Relaxed structures: R-3c RhF3(10-14) on I4/mmm SrO2(001)

2 cells of RhF3(10-14) on 6 of SrO2(001), with [1-210] along [110]; the film is strained by +4.3% and +3.2% in the plane and −2.1% along its normal. The learned potential PET-MAD placed the film on the substrate, for up to three pairs of terminations. DFT then relaxed up to 6 Å on each side of the interface, with the rest of the substrate held and the rest of the film rigid, and the same atoms of each slab alone.

The interface (108 F, 72 O, 36 Rh and 36 Sr atoms), relaxed in r2SCAN+rVV10:
252
Lattice="3.5317 3.5317 0 -10.595 10.595 0 0 0 57.6" pbc="T T F"
O -0.004 3.525 6.796
O -3.535 7.056 6.796
O -0.004 7.056 6.796
O -7.067 10.588 6.796
O -3.535 10.588 6.796
O -7.067 14.12 6.796
Sr -1.77 5.291 7.594
Sr 1.762 5.291 7.594
Sr -5.301 8.822 7.594
Sr -1.77 8.822 7.594
Sr -8.833 12.354 7.594
Sr -5.301 12.354 7.594
O -0.003 3.525 8.304
O -3.535 7.057 8.304
O -0.003 7.057 8.304
O -7.066 10.588 8.304
O -3.535 10.588 8.304
O -7.066 14.12 8.304
O 1.756 1.771 10.148
O -1.775 5.303 10.148
O 1.756 5.303 10.148
O -5.307 8.835 10.148
O -1.775 8.835 10.148
O -5.307 12.366 10.148
Sr -0.005 3.532 10.899
Sr 3.527 3.532 10.899
Sr -3.536 7.064 10.899
Sr -0.005 7.064 10.899
Sr -7.068 10.595 10.899
Sr -3.536 10.595 10.899
O -1.766 1.766 11.639
O 1.766 1.766 11.639
O -5.297 5.297 11.639
O -1.766 5.298 11.639
O -8.829 8.829 11.639
O -5.298 8.829 11.639
O 0 0 13.461
O -3.532 3.532 13.461
O 0 3.532 13.461
O -7.063 7.063 13.461
O -3.532 7.063 13.461
O -7.063 10.595 13.461
Sr -1.766 1.766 14.21
Sr 1.766 1.766 14.21
Sr -5.297 5.297 14.21
Sr -1.766 5.298 14.21
Sr -8.829 8.829 14.21
Sr -5.298 8.829 14.21
O 0 0 14.959
O -3.532 3.532 14.959
O 0 3.532 14.959
O -7.063 7.063 14.959
O -3.532 7.063 14.959
O -7.063 10.595 14.959
O -1.766 1.766 16.781
O 1.766 1.766 16.781
O -5.297 5.297 16.781
O -1.766 5.298 16.781
O -8.829 8.829 16.781
O -5.298 8.829 16.781
Sr 0 0 17.53
Sr -3.532 3.532 17.53
Sr 0 3.532 17.53
Sr -7.063 7.063 17.53
Sr -3.532 7.063 17.53
Sr -7.063 10.595 17.53
O -1.766 1.766 18.28
O 1.766 1.766 18.28
O -5.297 5.297 18.28
O -1.766 5.298 18.28
O -8.829 8.829 18.28
O -5.298 8.829 18.28
O 0 0 20.102
O -3.532 3.532 20.102
O 0 3.532 20.102
O -7.063 7.063 20.102
O -3.532 7.063 20.102
O -7.063 10.595 20.102
Sr -5.282 5.314 20.85
Sr 1.751 1.755 20.924
Sr -1.749 5.295 20.856
Sr 1.776 5.281 20.907
Sr -5.297 8.841 20.851
Sr -5.316 12.366 20.897
O -3.507 3.532 21.577
O -0.003 3.526 21.589
O -7.066 7.088 21.577
O -3.493 7.089 21.576
O -7.076 10.588 21.589
O -7.079 14.106 21.591
O -1.735 5.33 23.346
O -5.203 5.388 23.312
O -5.244 8.828 23.315
O 1.655 1.698 23.477
O 1.741 5.258 23.47
O -5.364 12.32 23.459
Sr -3.506 3.566 24.084
Sr -7.031 7.079 24.103
Sr -3.443 7.134 24.241
Sr -0.043 3.53 24.431
Sr 3.453 3.461 24.389
Sr -7.083 10.539 24.367
O -5.201 5.393 24.781
O -1.764 5.353 24.819
O -5.236 8.821 24.783
O -5.293 12.285 24.94
O 1.701 5.319 24.95
O -8.899 12.259 24.953
F -2.832 7.692 26.614
F -6.648 9.667 26.688
F 2.995 3.057 26.815
F -0.728 3.941 26.813
F -4.328 9.359 28.259
Rh 2.033 2.525 28.409
Rh -0.615 4.986 28.447
F -2.491 5.748 28.368
Rh -3.417 7.548 28.431
Rh -6.086 10.332 28.396
F -7.86 11.265 28.361
F 1.268 4.361 28.47
F -1.476 3.389 29.243
F -1.809 8.526 29.18
F -6.877 8.691 29.188
F -6.915 13.742 29.259
F 1.028 2.104 30.109
F -0.422 6.012 30.156
F -4.25 7.387 30.241
F -5.696 11.197 30.176
Rh 0.395 0.45 31.013
Rh -2.279 3.088 31.017
F 2.084 4.786 31.028
F -3.103 4.917 31.009
Rh -4.95 5.721 31.011
Rh -7.587 8.368 31.007
F -3.253 10.065 30.99
F -8.375 10.22 31.008
F -0.597 3.766 31.822
F -2.085 7.567 31.821
F -5.908 9.057 31.826
F -7.367 12.904 31.829
F 0.707 1.264 32.773
F 0.427 6.264 32.772
F -4.59 6.562 32.773
F -4.87 11.561 32.772
F 1.585 3.792 33.586
Rh -0.264 4.597 33.587
F -2.111 5.402 33.579
Rh -2.912 7.246 33.586
F -3.712 9.09 33.586
Rh -5.561 9.894 33.587
F -7.409 10.7 33.579
Rh -8.209 12.543 33.586
F -0.956 2.929 34.401
F -1.235 7.931 34.4
F -6.254 8.227 34.401
F -6.533 13.229 34.4
F 1.555 1.604 35.348
F 0.07 5.433 35.349
F -3.742 6.901 35.348
F -5.228 10.731 35.349
Rh -1.784 2.586 36.163
F 2.549 4.274 36.156
F -2.584 4.43 36.163
Rh -4.433 5.234 36.163
Rh -7.081 7.883 36.163
F -2.749 9.572 36.156
F -7.881 9.727 36.163
Rh -9.73 10.532 36.163
F -0.107 3.271 36.976
F -1.594 7.099 36.977
F -5.404 8.569 36.976
F -6.891 12.396 36.977
F 0.918 5.773 37.925
F -4.099 6.071 37.926
F -4.38 11.07 37.925
F -9.397 11.368 37.926
F 2.076 3.301 38.739
Rh 0.227 4.106 38.739
F -1.62 4.912 38.732
Rh -2.421 6.755 38.739
F -3.221 8.599 38.739
Rh -5.07 9.403 38.739
F -6.918 10.209 38.732
Rh -7.719 12.052 38.739
F -0.465 2.439 39.554
F -0.744 7.44 39.553
F -5.763 7.736 39.554
F -6.042 12.738 39.553
F 0.561 4.943 40.502
F -3.251 6.41 40.501
F -4.737 10.24 40.502
F -8.549 11.708 40.501
Rh -1.293 2.095 41.316
F 3.039 3.783 41.309
F -2.093 3.939 41.316
Rh -3.942 4.744 41.316
Rh -6.59 7.393 41.316
F -2.258 9.081 41.309
F -7.39 9.236 41.316
Rh -9.24 10.041 41.316
F 0.384 2.781 42.129
F -1.103 6.608 42.13
F -4.914 8.078 42.129
F -6.4 11.905 42.13
F 1.409 5.282 43.078
F -3.608 5.58 43.079
F -3.889 10.58 43.078
F -8.906 10.878 43.079
F 2.567 2.811 43.892
Rh 0.718 3.615 43.893
F -1.13 4.421 43.885
Rh -1.93 6.264 43.892
F -2.731 8.108 43.892
Rh -4.58 8.913 43.893
F -6.427 9.718 43.885
Rh -7.228 11.562 43.892
F 0.026 1.948 44.707
F -0.254 6.95 44.706
F -5.272 7.245 44.707
F -5.551 12.247 44.706
F 1.049 4.445 45.652
F -2.756 5.927 45.651
F -4.248 9.742 45.652
F -8.054 11.224 45.651
Rh -0.803 1.593 46.464
F -1.603 3.437 46.474
Rh -3.44 4.25 46.465
Rh -6.101 6.891 46.464
F -1.753 8.585 46.469
F -6.901 8.734 46.474
Rh -8.737 9.548 46.465
F -7.05 13.882 46.469
F 0.837 2.244 47.337
F -0.561 6.138 47.334
F -4.46 7.541 47.337
F -5.859 11.435 47.334
F 1.909 4.817 48.255
F -3.141 5.066 48.258
F -3.389 10.114 48.255
F -8.439 10.363 48.258
Rh 1.14 3.221 49.098
F -0.7 4.007 49.141
Rh -1.543 5.838 49.096
F -2.328 7.675 49.135
Rh -4.157 8.519 49.098
F -5.997 9.305 49.141
Rh -6.84 11.135 49.096
F -7.625 12.973 49.135
F -2.322 5.495 50.749
F -7.62 10.793 50.749
F 1.477 3.974 50.762
F -3.821 9.271 50.762

The strained slab of R-3c RhF3(10-14) alone (108 F and 36 Rh atoms), relaxed in r2SCAN+rVV10:
144
Lattice="3.5317 3.5317 0 -10.595 10.595 0 0 0 38.4" pbc="T T F"
F -1.03 4.2 7.193
F -2.509 8.014 7.19
F -6.327 9.497 7.193
F -7.806 13.312 7.19
Rh 2.004 2.383 8.848
F 1.144 4.197 8.829
Rh -0.689 4.988 8.848
F -2.504 5.847 8.832
Rh -3.293 7.681 8.848
F -4.153 9.495 8.829
Rh -5.987 10.285 8.848
F -7.801 11.144 8.832
F -1.494 3.431 9.683
F -1.735 8.484 9.685
F -6.791 8.728 9.683
F -7.033 13.781 9.685
F 1.033 2.081 10.627
F -0.384 5.96 10.625
F -4.264 7.378 10.627
F -5.681 11.258 10.625
Rh 0.361 0.44 11.477
Rh -2.275 3.099 11.477
F 2.063 4.793 11.471
F -3.098 4.929 11.475
Rh -4.937 5.738 11.477
Rh -7.573 8.397 11.477
F -3.234 10.09 11.471
F -8.395 10.226 11.475
F -0.59 3.77 12.289
F -2.076 7.585 12.289
F -5.887 9.067 12.289
F -7.373 12.883 12.289
F 0.718 1.265 13.234
F 0.438 6.264 13.233
F -4.579 6.562 13.234
F -4.86 11.562 13.233
F 1.596 3.793 14.048
Rh -0.253 4.597 14.048
F -2.101 5.403 14.04
Rh -2.901 7.246 14.048
F -3.701 9.09 14.048
Rh -5.551 9.895 14.048
F -7.398 10.7 14.04
Rh -8.199 12.544 14.048
F -0.945 2.93 14.862
F -1.224 7.932 14.861
F -6.243 8.227 14.862
F -6.522 13.229 14.861
F 1.566 1.604 15.81
F 0.081 5.434 15.811
F -3.731 6.902 15.81
F -5.217 10.732 15.811
Rh -1.773 2.586 16.624
F 2.559 4.275 16.617
F -2.573 4.43 16.624
Rh -4.422 5.235 16.625
Rh -7.07 7.884 16.624
F -2.738 9.572 16.617
F -7.871 9.728 16.624
Rh -9.72 10.532 16.625
F -0.096 3.272 17.438
F -1.583 7.099 17.439
F -5.394 8.569 17.438
F -6.88 12.397 17.439
F 0.929 5.774 18.386
F -4.089 6.072 18.387
F -4.369 11.071 18.386
F -9.386 11.369 18.387
F 2.087 3.302 19.201
Rh 0.238 4.107 19.201
F -1.61 4.912 19.193
Rh -2.41 6.756 19.201
F -3.211 8.6 19.201
Rh -5.06 9.404 19.201
F -6.907 10.21 19.193
Rh -7.708 12.053 19.201
F -0.455 2.439 20.015
F -0.734 7.441 20.014
F -5.752 7.737 20.015
F -6.031 12.739 20.014
F 0.571 4.943 20.964
F -3.241 6.411 20.963
F -4.726 10.241 20.964
F -8.538 11.709 20.963
Rh -1.282 2.096 21.777
F 3.05 3.784 21.77
F -2.082 3.939 21.777
Rh -3.931 4.744 21.777
Rh -6.58 7.393 21.777
F -2.247 9.081 21.77
F -7.38 9.237 21.777
Rh -9.229 10.042 21.777
F 0.395 2.781 22.591
F -1.092 6.608 22.592
F -4.903 8.079 22.591
F -6.39 11.906 22.592
F 1.419 5.283 23.539
F -3.598 5.581 23.54
F -3.878 10.58 23.539
F -8.895 10.878 23.54
F -1.119 4.421 24.346
F -6.417 9.719 24.346
F 2.578 2.811 24.354
Rh 0.729 3.616 24.354
Rh -1.92 6.265 24.354
F -2.72 8.109 24.354
Rh -4.569 8.913 24.354
Rh -7.217 11.562 24.354
F 0.036 1.948 25.168
F -0.243 6.95 25.167
F -5.261 7.246 25.168
F -5.54 12.248 25.167
F 1.06 4.445 26.113
F -2.746 5.927 26.113
F -4.238 9.743 26.113
F -8.043 11.225 26.113
Rh -0.793 1.594 26.925
F -1.593 3.438 26.935
Rh -3.429 4.251 26.927
Rh -6.09 6.891 26.925
F -1.742 8.585 26.93
F -6.89 8.735 26.935
Rh -8.726 9.548 26.927
F -7.039 13.883 26.93
F 0.848 2.245 27.798
F -0.551 6.138 27.795
F -4.45 7.542 27.798
F -5.848 11.436 27.795
F 1.92 4.818 28.716
F -3.131 5.066 28.72
F -3.378 10.115 28.716
F -8.428 10.364 28.72
Rh 1.151 3.222 29.559
F -0.689 4.008 29.603
Rh -1.532 5.838 29.558
F -2.317 7.676 29.596
Rh -4.147 8.519 29.559
F -5.986 9.306 29.603
Rh -6.829 11.136 29.558
F -7.614 12.973 29.596
F 1.487 3.974 31.224
F -2.312 5.496 31.211
F -3.81 9.272 31.224
F -7.609 10.793 31.211
